Relaxed structures: I41/amd Mo2N(001) on Im-3m Mo(100)

1 cell of Mo2N(001) on 2 of Mo(100), with [010] along [01-1]; the film is strained by +4.7% and +4.7% in the plane and −4.2% along its normal. The learned potential PET-MAD placed the film on the substrate, for up to three pairs of terminations. DFT then relaxed up to 6 Å on each side of the interface, with the rest of the substrate held and the rest of the film rigid, and the same atoms of each slab alone.

The interface (28 Mo and 6 N atoms), relaxed in r2SCAN+rVV10:
34
Lattice="3.1488 3.1488 0 -3.1488 3.1488 0 0 0 35.84" pbc="T T F"
Mo -1.565 1.579 6.809
Mo -1.565 4.728 6.809
Mo -3.146 3.149 8.162
Mo 0.003 3.149 8.162
Mo -1.572 1.576 9.822
Mo -1.572 4.724 9.822
Mo 0 0 11.355
Mo 0 3.149 11.355
Mo -1.575 1.574 12.975
Mo 1.574 1.575 12.959
Mo -0.001 3.147 14.478
Mo 3.147 3.148 14.488
Mo 1.571 1.572 16.072
Mo 1.574 4.721 16.119
Mo -0.002 3.15 17.54
Mo -0.007 6.289 17.631
Mo -1.595 4.692 19.285
Mo -1.567 1.581 19.439
N -0.069 3.097 19.552
Mo 3.116 3.133 21.127
N -1.589 4.703 21.343
Mo 0.045 3.177 21.559
Mo -1.546 1.591 23.084
N -3.109 3.148 23.21
Mo -1.549 4.705 23.398
Mo 0.012 3.166 24.936
N -1.444 1.471 25.115
Mo -3.06 3.083 25.28
N 0.178 2.991 26.954
Mo -1.505 4.679 26.957
Mo -1.528 1.55 27.171
Mo -3.054 3.088 28.718
Mo -0.117 3.278 28.86
N 1.547 1.619 29.075

The strained slab of I41/amd Mo2N(001) alone (12 Mo and 6 N atoms), relaxed in r2SCAN+rVV10:
18
Lattice="3.1488 3.1488 0 -3.1488 3.1488 0 0 0 23.04" pbc="T T F"
N -0.022 3.207 6.588
Mo 1.522 1.684 6.821
Mo -1.513 1.549 6.973
Mo -3.082 3.127 8.514
Mo 0.036 3.126 8.697
N -1.413 4.567 8.739
Mo -1.505 1.529 10.405
N -3.074 3.09 10.582
Mo 1.582 1.61 10.769
Mo 0.004 3.179 12.272
N -1.453 1.485 12.452
Mo -3.069 3.097 12.616
N 0.169 3.005 14.29
Mo -1.514 4.692 14.294
Mo -1.536 1.563 14.508
Mo -3.063 3.101 16.054
Mo -0.126 3.292 16.197
N 1.539 1.633 16.411
